Relaxed structures from a DFT study of Fe on Ga's site at the extrinsic stacking fault on (111) in GaAs (F-43m)

They can include metastable forms, forms that only their symmetry keeps from distorting, and reference structures, such as a clean host or a free molecule. Many lattices were held, and may come from another functional. Learned potentials proposed many of the starting structures, and made any amorphous part.

A periodic cell with the fault and a point defect at one site (84 As, 1 Fe and 83 Ga atoms, net moment 5 μB), relaxed in r2SCAN:
168
Lattice="12.0318 -6.9465 0 0 13.8931 0 0 0 22.9622" pbc="T T T"
As 6.016 -3.473 2.434
As 10.027 -3.474 2.434
As 0 -0.001 2.436
As 4.012 -0.001 2.437
As 8.022 0 2.435
As 2.006 3.473 2.437
As 6.017 3.474 2.434
As 10.027 3.473 2.435
As 0.001 6.946 2.434
As 4.011 6.946 2.435
As 8.022 6.947 2.435
As 2.006 10.419 2.435
Ga 8.023 -4.631 3.253
Ga 2.006 -1.158 3.254
Ga 6.018 -1.158 3.254
Ga 10.028 -1.158 3.253
Ga 0.001 2.315 3.254
Ga 4.012 2.315 3.254
Ga 8.022 2.316 3.253
Ga 2.006 5.79 3.253
Ga 6.017 5.789 3.254
Ga 10.026 5.788 3.254
Ga 0.001 9.262 3.253
Ga 4.011 9.262 3.253
As 8.022 -4.631 5.709
As 2.006 -1.158 5.709
As 6.017 -1.158 5.71
As 10.028 -1.158 5.709
As 0.001 2.315 5.709
As 4.012 2.315 5.709
As 8.022 2.315 5.709
As 2.006 5.788 5.71
As 6.017 5.788 5.71
As 10.027 5.788 5.71
As 0.001 9.262 5.709
As 4.012 9.262 5.709
Ga 10.028 -5.789 6.534
Ga 4.012 -2.316 6.534
Ga 8.023 -2.316 6.534
Ga 2.007 1.157 6.534
Ga 6.018 1.157 6.534
Ga 10.028 1.158 6.534
Ga 0.001 4.63 6.534
Ga 4.012 4.631 6.534
Ga 8.022 4.631 6.534
Ga 2.007 8.105 6.534
Ga 6.017 8.104 6.534
Ga 0.001 11.577 6.534
As 10.028 -5.79 9.004
As 4.012 -2.317 9.004
As 8.022 -2.316 9.004
As 2.006 1.157 9.004
As 6.016 1.157 9.004
As 10.027 1.157 9.004
As 0.001 4.63 9.004
As 4.011 4.63 9.004
As 8.022 4.63 9.004
As 2.006 8.103 9.004
As 6.017 8.103 9.004
As 0.001 11.577 9.004
Ga 8.022 -4.632 9.824
Ga 2.006 -1.159 9.825
Ga 6.016 -1.159 9.825
Ga 10.027 -1.159 9.824
Ga 0.001 2.314 9.825
Ga 4.011 2.314 9.825
Ga 8.022 2.314 9.824
Ga 2.006 5.787 9.825
Ga 6.016 5.788 9.824
Ga 10.027 5.788 9.825
Ga 0.001 9.261 9.824
Ga 4.011 9.261 9.824
As 8.022 -4.632 12.277
As 2.007 -1.158 12.278
As 6.017 -1.158 12.278
As 10.028 -1.159 12.277
As 0.002 2.314 12.279
As 4.011 2.314 12.278
As 8.023 2.314 12.278
As 2.007 5.787 12.279
As 6.017 5.788 12.278
As 10.028 5.788 12.278
As 0.001 9.261 12.278
As 4.012 9.261 12.277
Ga 6.017 -3.474 13.101
Ga 10.028 -3.475 13.101
Ga 0.001 -0.001 13.105
Ga 4.011 -0.001 13.105
Ga 8.022 -0.002 13.102
Ga 2.006 3.471 13.105
Ga 6.016 3.472 13.101
Ga 10.027 3.472 13.102
Ga 0.001 6.945 13.102
Ga 4.011 6.945 13.102
Ga 8.022 6.945 13.102
Ga 2.006 10.419 13.101
As 6.017 -3.474 15.571
As 10.026 -3.474 15.571
As 0.004 0 15.575
As 4.011 -0.001 15.575
As 8.022 -0.001 15.572
As 2.007 3.469 15.576
As 6.02 3.473 15.57
As 10.028 3.473 15.572
As 0.002 6.945 15.571
As 4.012 6.945 15.572
As 8.024 6.945 15.572
As 2.007 10.416 15.571
Ga 8.022 -4.632 16.392
Ga 6.017 -1.158 16.393
Ga 10.028 -1.158 16.392
Ga -0.001 2.316 16.4
Ga 4.016 2.316 16.399
Ga 8.024 2.315 16.392
Ga 2.007 5.786 16.393
Ga 6.018 5.788 16.392
Ga 10.03 5.789 16.393
Ga 0.002 9.26 16.392
Ga 4.013 9.26 16.392
Ga 2.007 12.731 16.399
As 8.021 -4.63 18.847
As 6.014 -1.156 18.848
As 10.027 -1.158 18.847
As 8.024 2.316 18.847
As 2.006 5.784 18.848
As 6.019 5.789 18.847
As 10.031 5.79 18.848
As 0.002 9.259 18.847
As 4.012 9.26 18.847
As 2.006 -1.133 18.857
As 0.025 2.3 18.858
As 3.989 2.302 18.857
Ga 10.031 -5.785 19.663
Ga 8.02 -2.315 19.666
Fe 2.008 1.156 19.664
Ga 6.014 1.163 19.664
Ga 10.028 1.157 19.668
Ga -0.001 4.624 19.663
Ga 4.014 4.624 19.663
Ga 8.025 4.632 19.666
Ga 2.007 8.1 19.666
Ga 6.017 8.103 19.668
Ga 0.007 11.577 19.663
Ga 4.006 11.578 19.663
As 10.031 -5.79 22.121
As 4.01 -2.314 22.121
As 8.022 -2.316 22.122
As 2.007 1.158 22.09
As 6.014 1.158 22.121
As 10.027 1.157 22.123
As 0.002 4.628 22.121
As 4.01 4.629 22.12
As 8.023 4.632 22.122
As 2.006 8.104 22.122
As 6.017 8.103 22.123
As 0.002 11.58 22.121
Ga 6.016 -3.472 22.939
Ga 10.029 -3.474 22.94
Ga 0.009 0.004 22.94
Ga 4.006 0.003 22.941
Ga 8.02 0 22.94
Ga 2.007 3.467 22.941
Ga 6.016 3.473 22.939
Ga 10.029 3.475 22.94
Ga 0.001 6.944 22.939
Ga 4.011 6.945 22.941
Ga 8.025 6.947 22.941
Ga 2.006 10.42 22.94

A periodic cell with the fault and a point defect at one site (84 As, 1 Fe and 83 Ga atoms, net moment 5 μB), relaxed in r2SCAN:
168
Lattice="12.0318 -6.9465 0 0 13.8931 0 0 0 22.9622" pbc="T T T"
As 6.015 -3.473 2.436
As 10.026 -3.474 2.436
As 0 0 2.435
As 4.011 0.001 2.436
As 8.021 0 2.436
As 2.007 3.472 2.436
As 6.015 3.472 2.435
As 10.026 3.473 2.436
As 0 6.946 2.436
As 4.011 6.946 2.436
As 8.021 6.946 2.436
As 2.005 10.42 2.436
Ga 8.021 -4.631 3.254
Ga 2.006 -1.157 3.254
Ga 6.015 -1.157 3.255
Ga 10.027 -1.158 3.254
Ga 0.001 2.316 3.254
Ga 4.011 2.315 3.26
Ga 8.02 2.316 3.255
Ga 2.006 5.788 3.255
Ga 6.016 5.788 3.254
Ga 10.027 5.789 3.254
Ga 0 9.262 3.254
Ga 4.01 9.262 3.254
As 8.021 -4.632 5.71
As 6.016 -1.16 5.711
As 10.027 -1.158 5.709
As 0 2.315 5.711
As 4.011 2.314 5.714
As 8.022 2.316 5.711
As 2.005 5.788 5.711
As 6.017 5.788 5.711
As 10.027 5.788 5.71
As 0 9.261 5.71
As 4.011 9.261 5.709
As 2.006 12.733 5.711
Ga 10.027 -5.789 6.534
Ga 4.011 -2.317 6.537
Ga 8.022 -2.316 6.534
Ga 2.002 1.155 6.542
Ga 6.02 1.155 6.542
Ga 10.027 1.157 6.534
Ga 0 4.63 6.536
Ga 4.012 4.634 6.542
Ga 8.023 4.631 6.537
Ga 2.006 8.104 6.534
Ga 6.017 8.103 6.534
Ga 0.001 11.577 6.534
As 4.011 -2.314 9.005
As 8.025 -2.317 9.003
As 2.026 1.168 9.012
As 5.998 1.168 9.013
As 10.029 1.155 9.003
As 0.004 4.628 9.004
As 4.012 4.606 9.012
As 8.019 4.629 9.005
As 12.03 4.629 9.003
As 2.006 8.105 9.003
As 6.016 8.105 9.003
As 10.025 8.102 9.003
Ga 8.021 -4.632 9.826
Ga 2.003 -1.154 9.822
Ga 6.019 -1.155 9.822
Ga 10.03 -1.161 9.824
Ga 0.004 2.309 9.822
Fe 4.013 2.313 9.816
Ga 8.02 2.31 9.822
Ga 2.012 5.787 9.822
Ga 6.01 5.788 9.822
Ga 10.025 5.787 9.825
Ga 0.001 9.261 9.826
Ga 4.011 9.263 9.824
As 4.012 2.314 12.24
As 8.022 -4.632 12.278
As 2.008 -1.156 12.276
As 6.016 -1.155 12.276
As 10.028 -1.159 12.277
As 0.004 2.315 12.277
As 8.018 2.314 12.276
As 2.008 5.785 12.276
As 6.015 5.785 12.276
As 10.027 5.788 12.277
As 0 9.261 12.278
As 4.011 9.261 12.277
Ga 6.015 -3.472 13.099
Ga 10.029 -3.475 13.1
Ga 0.001 -0.001 13.1
Ga 4.011 0.007 13.101
Ga 8.022 -0.001 13.101
Ga 2.014 3.468 13.101
Ga 6.009 3.468 13.101
Ga 10.025 3.472 13.1
Ga 0.002 6.944 13.1
Ga 4.011 6.944 13.1
Ga 8.02 6.944 13.1
Ga 2.006 10.421 13.1
As 6.017 -3.473 15.569
As 10.028 -3.474 15.57
As 0.001 -0.001 15.57
As 4.012 -0.001 15.572
As 8.023 -0.001 15.572
As 2.007 3.472 15.572
As 6.017 3.473 15.572
As 10.027 3.472 15.57
As 0.001 6.946 15.57
As 4.012 6.947 15.571
As 8.022 6.946 15.57
As 2.006 10.419 15.57
Ga 8.022 -4.631 16.391
Ga 2.006 -1.158 16.391
Ga 6.018 -1.159 16.392
Ga 10.029 -1.159 16.392
Ga 0.001 2.314 16.391
Ga 4.013 2.315 16.392
Ga 8.023 2.314 16.392
Ga 2.007 5.789 16.391
Ga 6.017 5.789 16.392
Ga 10.028 5.788 16.391
Ga 0.001 9.261 16.391
Ga 4.012 9.262 16.391
As 8.021 -4.631 18.847
As 2.006 -1.158 18.847
As 6.017 -1.159 18.848
As 10.028 -1.158 18.847
As 0.001 2.315 18.847
As 4.011 2.315 18.847
As 8.022 2.315 18.848
As 2.006 5.788 18.847
As 6.016 5.788 18.847
As 10.027 5.788 18.847
As 0.001 9.261 18.847
As 4.012 9.262 18.847
Ga 10.027 -5.789 19.665
Ga 4.011 -2.315 19.665
Ga 8.023 -2.316 19.666
Ga 2.007 1.158 19.666
Ga 6.017 1.157 19.666
Ga 10.028 1.157 19.666
Ga 0.001 4.63 19.665
Ga 4.011 4.631 19.666
Ga 8.022 4.631 19.665
Ga 2.007 8.104 19.665
Ga 6.017 8.104 19.665
Ga 0.001 11.577 19.665
As 10.026 -5.789 22.122
As 4.01 -2.315 22.122
As 8.021 -2.315 22.123
As 2.005 1.158 22.122
As 6.016 1.157 22.122
As 10.026 1.158 22.123
As 0 4.631 22.122
As 4.01 4.631 22.122
As 8.021 4.631 22.122
As 2.005 8.105 22.122
As 6.016 8.104 22.122
As -0.001 11.578 22.122
Ga 6.016 -3.473 22.941
Ga 10.027 -3.473 22.941
Ga 0 0 22.941
Ga 4.011 0 22.942
Ga 8.021 0 22.942
Ga 2.005 3.473 22.942
Ga 6.016 3.473 22.941
Ga 10.026 3.473 22.942
Ga 0.001 6.946 22.941
Ga 4.011 6.946 22.942
Ga 8.021 6.947 22.942
Ga 2.005 10.42 22.941

A periodic cell with the fault and a point defect at one site (84 As, 1 Fe and 83 Ga atoms, net moment 5 μB), relaxed in r2SCAN:
168
Lattice="12.0318 -6.9465 0 0 13.8931 0 0 0 22.9622" pbc="T T T"
As 6.016 -3.475 2.435
As 10.027 -3.475 2.436
As 0 -0.001 2.435
As 4.011 -0.001 2.436
As 8.021 -0.001 2.435
As 2.005 3.472 2.436
As 6.016 3.472 2.435
As 10.027 3.472 2.436
As 0 6.946 2.435
As 4.011 6.945 2.435
As 8.022 6.945 2.436
As 2.006 10.418 2.436
Ga 8.022 -4.632 3.255
Ga 2.006 -1.159 3.255
Ga 6.016 -1.159 3.254
Ga 10.027 -1.159 3.254
Ga 0 2.314 3.255
Ga 4.011 2.314 3.255
Ga 8.022 2.314 3.254
Ga 2.006 5.788 3.254
Ga 6.016 5.788 3.254
Ga 10.027 5.788 3.255
Ga 0 9.261 3.255
Ga 4.011 9.261 3.254
As 8.022 -4.632 5.711
As 2.005 -1.159 5.71
As 6.016 -1.159 5.71
As 10.026 -1.158 5.709
As 0 2.314 5.711
As 4.01 2.314 5.711
As 8.021 2.314 5.71
As 2.006 5.788 5.709
As 6.016 5.788 5.71
As 10.027 5.788 5.711
As 0 9.262 5.711
As 4.011 9.261 5.709
Ga 10.027 -5.79 6.538
Ga 4.01 -2.316 6.533
Ga 8.022 -2.316 6.534
Ga 2.005 1.157 6.538
Ga 6.016 1.157 6.534
Ga 10.027 1.157 6.534
Ga 0 4.63 6.533
Ga 4.011 4.63 6.534
Ga 8.022 4.631 6.534
Ga 2.006 8.104 6.534
Ga 6.016 8.103 6.534
Ga 0 11.577 6.537
As 10.028 -5.791 9.008
As 4.012 -2.317 9.003
As 8.021 -2.317 9.004
As 2.003 1.156 9.008
As 6.015 1.157 9.004
As 10.026 1.158 9.004
As 0 4.632 9.003
As 4.01 4.63 9.004
As 8.019 4.629 9.004
As 2.005 8.104 9.004
As 6.017 8.104 9.004
As -0.001 11.579 9.007
Ga 8.022 -4.633 9.825
Ga 6.016 -1.159 9.824
Ga 10.025 -1.158 9.824
Ga -0.001 2.318 9.832
Ga 4.008 2.314 9.825
Ga 8.02 2.314 9.824
Ga 2.005 5.789 9.824
Ga 6.014 5.788 9.824
Ga 10.023 5.786 9.833
Ga -0.001 9.263 9.825
Ga 4.01 9.26 9.824
Ga 2.007 12.733 9.832
As 8.024 -4.633 12.278
As 6.017 -1.159 12.276
As 10.026 -1.157 12.277
As 1.981 -1.144 12.288
As 0 2.289 12.287
As 4.008 2.314 12.278
As 8.02 2.315 12.277
As 2.005 5.79 12.277
As 6.015 5.788 12.277
As 10.052 5.803 12.289
As 0 9.265 12.278
As 4.012 9.262 12.276
Ga 6.017 -3.475 13.101
Ga 10.032 -3.475 13.099
Fe 0.002 0.003 13.109
Ga 4.006 -0.005 13.099
Ga 8.021 0 13.104
Ga 2 3.472 13.099
Ga 6.014 3.472 13.101
Ga 10.025 3.479 13.099
Ga 0 6.948 13.101
Ga 4.01 6.947 13.104
Ga 8.026 6.942 13.1
Ga 2.006 10.425 13.099
As 0 0 15.536
As 6.017 -3.474 15.57
As 10.029 -3.475 15.57
As 4.008 -0.002 15.57
As 8.021 -0.001 15.572
As 2.003 3.471 15.57
As 6.015 3.472 15.57
As 10.026 3.475 15.57
As 0 6.947 15.57
As 4.011 6.946 15.572
As 8.023 6.944 15.57
As 2.006 10.422 15.57
Ga 8.023 -4.633 16.389
Ga 2 -1.155 16.394
Ga 6.015 -1.159 16.391
Ga 10.028 -1.159 16.391
Ga 0 2.308 16.394
Ga 4.009 2.314 16.389
Ga 8.021 2.316 16.391
Ga 2.004 5.787 16.391
Ga 6.017 5.787 16.391
Ga 10.033 5.791 16.393
Ga 0 9.264 16.389
Ga 4.011 9.263 16.391
As 8.021 -4.632 18.846
As 2.005 -1.159 18.85
As 6.016 -1.159 18.847
As 10.027 -1.159 18.847
As 0 2.314 18.85
As 4.01 2.314 18.846
As 8.021 2.314 18.847
As 2.005 5.788 18.847
As 6.016 5.787 18.847
As 10.027 5.788 18.849
As 0 9.261 18.846
As 4.011 9.261 18.847
Ga 10.026 -5.79 19.666
Ga 4.012 -2.317 19.666
Ga 8.022 -2.317 19.665
Ga 2.006 1.157 19.666
Ga 6.015 1.156 19.665
Ga 10.027 1.157 19.665
Ga 0 4.631 19.666
Ga 4.01 4.629 19.665
Ga 8.02 4.629 19.665
Ga 2.005 8.104 19.665
Ga 6.017 8.103 19.665
Ga 0 11.576 19.666
As 8.021 -2.317 22.122
As 2.006 1.157 22.123
As 6.016 1.156 22.122
As 10.027 1.156 22.122
As 0 4.63 22.122
As 4.011 4.629 22.122
As 8.021 4.629 22.122
As 2.006 8.103 22.122
As 6.016 8.103 22.121
As 10.026 8.103 22.123
As 0 11.576 22.123
As 4.011 11.576 22.122
Ga 6.017 -3.475 22.941
Ga 10.027 -3.474 22.942
Ga 0 -0.001 22.941
Ga 4.011 -0.001 22.942
Ga 8.022 -0.001 22.941
Ga 2.006 3.472 22.942
Ga 6.016 3.472 22.941
Ga 10.027 3.472 22.942
Ga 0 6.946 22.941
Ga 4.011 6.945 22.941
Ga 8.021 6.945 22.942
Ga 2.006 10.418 22.942

A periodic cell with the fault and a point defect at one site (84 As, 1 Fe and 83 Ga atoms, net moment 5 μB), relaxed in r2SCAN:
168
Lattice="12.0318 -6.9465 0 0 13.8931 0 0 0 22.9622" pbc="T T T"
As 6.016 -3.474 2.435
As 10.026 -3.473 2.435
As 0.002 0 2.438
As 4.009 0 2.439
As 8.021 -0.001 2.436
As 2.005 3.47 2.439
As 6.018 3.474 2.435
As 10.027 3.474 2.436
As 0.001 6.946 2.435
As 4.01 6.945 2.436
As 8.022 6.946 2.436
As 2.006 10.417 2.435
Ga 8.022 -4.631 3.254
Ga 12.03 -4.63 3.262
Ga 6.015 -1.158 3.255
Ga 10.027 -1.158 3.253
Ga 4.014 2.316 3.261
Ga 8.022 2.315 3.253
Ga 2.006 5.787 3.255
Ga 6.017 5.789 3.253
Ga 10.029 5.79 3.255
Ga 0 9.261 3.254
Ga 4.011 9.261 3.253
Ga 2.005 12.732 3.262
As 8.021 -4.63 5.709
As 6.014 -1.156 5.71
As 10.026 -1.158 5.709
As 2.005 -1.13 5.72
As 0.026 2.299 5.719
As 3.987 2.301 5.719
As 8.023 2.316 5.709
As 2.006 5.785 5.71
As 6.018 5.789 5.709
As 10.03 5.79 5.71
As 0.001 9.26 5.709
As 4.011 9.26 5.709
Ga 10.032 -5.785 6.531
Ga 8.02 -2.314 6.534
Fe 2.008 1.157 6.542
Ga 6.012 1.162 6.531
Ga 10.027 1.157 6.537
Ga -0.001 4.623 6.531
Ga 4.013 4.625 6.532
Ga 8.024 4.632 6.534
Ga 2.007 8.101 6.534
Ga 6.017 8.104 6.537
Ga 0.006 11.578 6.532
Ga 4.005 11.579 6.531
As 10.029 -5.787 9.002
As 4.008 -2.315 9.001
As 8.021 -2.316 9.004
As 2.006 1.158 8.969
As 6.014 1.159 9.002
As 10.027 1.157 9.005
As 0 4.627 9.002
As 4.011 4.628 9.002
As 8.023 4.631 9.003
As 2.005 8.102 9.003
As 6.016 8.104 9.005
As 0.004 11.578 9.002
Ga 8.023 -4.632 9.823
Ga 2.006 -1.152 9.826
Ga 6.014 -1.157 9.821
Ga 10.027 -1.16 9.823
Ga 0.006 2.311 9.825
Ga 4.006 2.312 9.826
Ga 8.02 2.315 9.823
Ga 2.005 5.785 9.821
Ga 6.016 5.787 9.823
Ga 10.029 5.789 9.821
Ga 0.001 9.262 9.823
Ga 4.009 9.262 9.823
As 8.022 -4.631 12.277
As 2.006 -1.158 12.28
As 6.016 -1.158 12.275
As 10.027 -1.158 12.277
As 0.001 2.315 12.279
As 4.011 2.315 12.279
As 8.022 2.315 12.277
As 2.006 5.788 12.276
As 6.016 5.789 12.277
As 10.028 5.789 12.275
As 0 9.262 12.277
As 4.011 9.262 12.277
Ga 6.016 -3.473 13.1
Ga 10.026 -3.473 13.101
Ga 0 0 13.102
Ga 4.011 -0.001 13.102
Ga 8.021 -0.001 13.1
Ga 2.006 3.473 13.102
Ga 6.017 3.474 13.101
Ga 10.027 3.474 13.1
Ga 0.001 6.946 13.1
Ga 4.01 6.946 13.101
Ga 8.022 6.946 13.1
Ga 2.005 10.418 13.102
As 6.017 -3.473 15.57
As 10.027 -3.473 15.571
As 0.001 0 15.571
As 4.012 -0.001 15.572
As 8.022 0 15.571
As 2.006 3.474 15.572
As 6.017 3.473 15.571
As 10.027 3.473 15.571
As 0.001 6.947 15.57
As 4.011 6.947 15.571
As 8.022 6.946 15.571
As 2.006 10.419 15.572
Ga 8.022 -4.631 16.392
Ga 2.006 -1.158 16.392
Ga 6.018 -1.158 16.392
Ga 10.028 -1.157 16.392
Ga 0.001 2.315 16.392
Ga 4.012 2.315 16.392
Ga 8.022 2.315 16.392
Ga 2.006 5.789 16.392
Ga 6.017 5.789 16.392
Ga 10.028 5.789 16.392
Ga 0.001 9.262 16.392
Ga 4.012 9.262 16.392
As 8.022 -4.632 18.847
As 2.006 -1.158 18.848
As 6.017 -1.158 18.848
As 10.028 -1.158 18.847
As 0.001 2.315 18.847
As 4.011 2.315 18.848
As 8.022 2.315 18.848
As 2.006 5.789 18.848
As 6.016 5.788 18.847
As 10.027 5.789 18.848
As 0 9.262 18.847
As 4.012 9.262 18.848
Ga 10.027 -5.789 19.666
Ga 4.011 -2.315 19.666
Ga 8.023 -2.316 19.665
Ga 2.006 1.158 19.667
Ga 6.016 1.157 19.666
Ga 10.027 1.158 19.666
Ga 0.001 4.631 19.666
Ga 4.011 4.631 19.666
Ga 8.022 4.631 19.666
Ga 2.006 8.105 19.665
Ga 6.017 8.104 19.665
Ga 0.001 11.578 19.666
As 10.027 -5.789 22.123
As 4.011 -2.315 22.123
As 8.021 -2.316 22.122
As 2.006 1.157 22.123
As 6.016 1.156 22.123
As 10.026 1.158 22.122
As 0.001 4.63 22.123
As 4.01 4.631 22.123
As 8.022 4.631 22.122
As 2.006 8.104 22.122
As 6.016 8.104 22.122
As 0 11.578 22.123
Ga 6.016 -3.473 22.941
Ga 10.027 -3.474 22.941
Ga 0.001 0 22.943
Ga 4.011 0 22.945
Ga 8.022 0 22.942
Ga 2.006 3.472 22.944
Ga 6.016 3.473 22.94
Ga 10.027 3.473 22.942
Ga 0 6.946 22.941
Ga 4.011 6.946 22.942
Ga 8.022 6.947 22.942
Ga 2.006 10.42 22.94

A periodic cell with the fault and a point defect at one site (84 As, 1 Fe and 83 Ga atoms, net moment 5 μB), relaxed in r2SCAN:
168
Lattice="12.0318 -6.9465 0 0 13.8931 0 0 0 22.9622" pbc="T T T"
As 6.016 -3.473 2.434
As 10.027 -3.473 2.435
As 0 0 2.434
As 4.011 0 2.435
As 8.022 0 2.435
As 2.006 3.473 2.435
As 6.017 3.473 2.434
As 10.027 3.473 2.435
As 0 6.947 2.434
As 4.011 6.946 2.435
As 8.022 6.947 2.435
As 2.006 10.42 2.435
Ga 8.022 -4.631 3.254
Ga 2.006 -1.157 3.253
Ga 6.017 -1.158 3.253
Ga 10.028 -1.158 3.254
Ga 0.001 2.316 3.253
Ga 4.012 2.315 3.253
Ga 8.022 2.316 3.253
Ga 2.006 5.789 3.253
Ga 6.017 5.789 3.253
Ga 10.027 5.789 3.254
Ga 0.001 9.262 3.254
Ga 4.012 9.262 3.254
As 8.023 -4.631 5.71
As 2.007 -1.158 5.709
As 6.018 -1.158 5.709
As 10.029 -1.158 5.71
As 0.002 2.314 5.709
As 4.012 2.315 5.709
As 8.023 2.315 5.709
As 2.007 5.788 5.709
As 6.017 5.788 5.709
As 10.028 5.788 5.71
As 0.002 9.261 5.71
As 4.013 9.262 5.71
Ga 10.028 -5.789 6.534
Ga 4.013 -2.315 6.534
Ga 8.023 -2.316 6.534
Ga 2.008 1.157 6.534
Ga 6.018 1.157 6.534
Ga 10.028 1.158 6.535
Ga 0.003 4.63 6.534
Ga 4.013 4.631 6.534
Ga 8.023 4.631 6.534
Ga 2.008 8.104 6.534
Ga 6.018 8.104 6.534
Ga 0.002 11.577 6.535
As 10.029 -5.79 9.004
As 4.013 -2.316 9.004
As 8.023 -2.317 9.004
As 2.009 1.157 9.004
As 6.017 1.157 9.003
As 10.029 1.157 9.004
As 0.003 4.63 9.004
As 4.013 4.629 9.004
As 8.023 4.63 9.004
As 2.007 8.103 9.004
As 6.018 8.103 9.004
As 0.002 11.577 9.005
Ga 8.023 -4.632 9.825
Ga 2.007 -1.158 9.825
Ga 6.017 -1.158 9.824
Ga 10.028 -1.159 9.824
Ga 0.003 2.314 9.824
Ga 4.012 2.314 9.83
Ga 8.022 2.314 9.824
Ga 2.008 5.787 9.824
Ga 6.017 5.787 9.825
Ga 10.028 5.787 9.824
Ga 0.002 9.261 9.825
Ga 4.012 9.261 9.824
As 8.024 -4.631 12.278
As 2.007 -1.159 12.279
As 6.02 -1.159 12.278
As 10.029 -1.159 12.277
As 0.003 2.314 12.278
As 4.013 2.314 12.281
As 8.024 2.313 12.278
As 2.008 5.788 12.278
As 6.018 5.788 12.279
As 10.029 5.788 12.277
As 0.002 9.261 12.278
As 4.013 9.261 12.277
Ga 6.017 -3.475 13.101
Ga 10.029 -3.474 13.102
Ga 0.001 -0.001 13.102
Ga 4.013 -0.005 13.109
Ga 8.024 -0.002 13.103
Ga 2.004 3.474 13.109
Ga 6.021 3.474 13.109
Ga 10.028 3.472 13.102
Ga 0.002 6.945 13.102
Ga 4.012 6.946 13.103
Ga 8.023 6.946 13.102
Ga 2.007 10.418 13.101
As 10.026 -3.473 15.571
As 0.005 0.001 15.571
As 4.012 0.021 15.579
As 8.02 0.001 15.572
As 2.027 3.459 15.579
As 5.999 3.462 15.579
As 10.03 3.474 15.571
As 0 6.947 15.571
As 4.012 6.941 15.572
As 8.026 6.947 15.571
As 2.008 10.415 15.57
As 6.017 10.416 15.57
Ga 8.023 -4.631 16.394
Ga 2.012 -1.16 16.39
Ga 6.012 -1.159 16.389
Ga 10.026 -1.157 16.392
Ga 0.005 2.319 16.389
Fe 4.014 2.313 16.382
Ga 8.02 2.32 16.39
Ga 2.004 5.782 16.389
Ga 6.021 5.784 16.39
Ga 10.032 5.789 16.392
Ga 0.002 9.26 16.394
Ga 4.013 9.257 16.392
As 8.023 -4.632 18.848
As 2.008 -1.157 18.846
As 6.016 -1.155 18.846
As 10.027 -1.158 18.847
As 0.005 2.315 18.845
As 4.011 2.315 18.81
As 8.019 2.315 18.846
As 2.008 5.785 18.845
As 6.016 5.786 18.846
As 10.028 5.788 18.847
As 0.002 9.26 18.848
As 4.012 9.261 18.847
Ga 10.03 -5.789 19.664
Ga 4.012 -2.315 19.664
Ga 8.021 -2.314 19.664
Ga 2.014 1.161 19.664
Ga 6.009 1.162 19.664
Ga 10.025 1.158 19.664
Ga 0.002 4.63 19.664
Ga 4.013 4.622 19.663
Ga 8.023 4.63 19.664
Ga 2.008 8.101 19.664
Ga 6.017 8.102 19.664
Ga 0.003 11.578 19.664
As 10.026 -5.788 22.121
As 4.011 -2.316 22.121
As 8.021 -2.316 22.12
As 2.006 1.158 22.122
As 6.017 1.157 22.122
As 10.027 1.158 22.12
As 0.001 4.631 22.121
As 4.011 4.631 22.122
As 8.022 4.631 22.121
As 2.005 8.104 22.121
As 6.016 8.104 22.121
As 0 11.578 22.121
Ga 6.016 -3.473 22.94
Ga 10.027 -3.473 22.94
Ga 0 0 22.939
Ga 4.011 0 22.94
Ga 8.023 -0.001 22.94
Ga 2.006 3.473 22.941
Ga 6.017 3.473 22.939
Ga 10.027 3.474 22.941
Ga 0 6.946 22.94
Ga 4.011 6.947 22.94
Ga 8.022 6.947 22.941
Ga 2.006 10.42 22.941
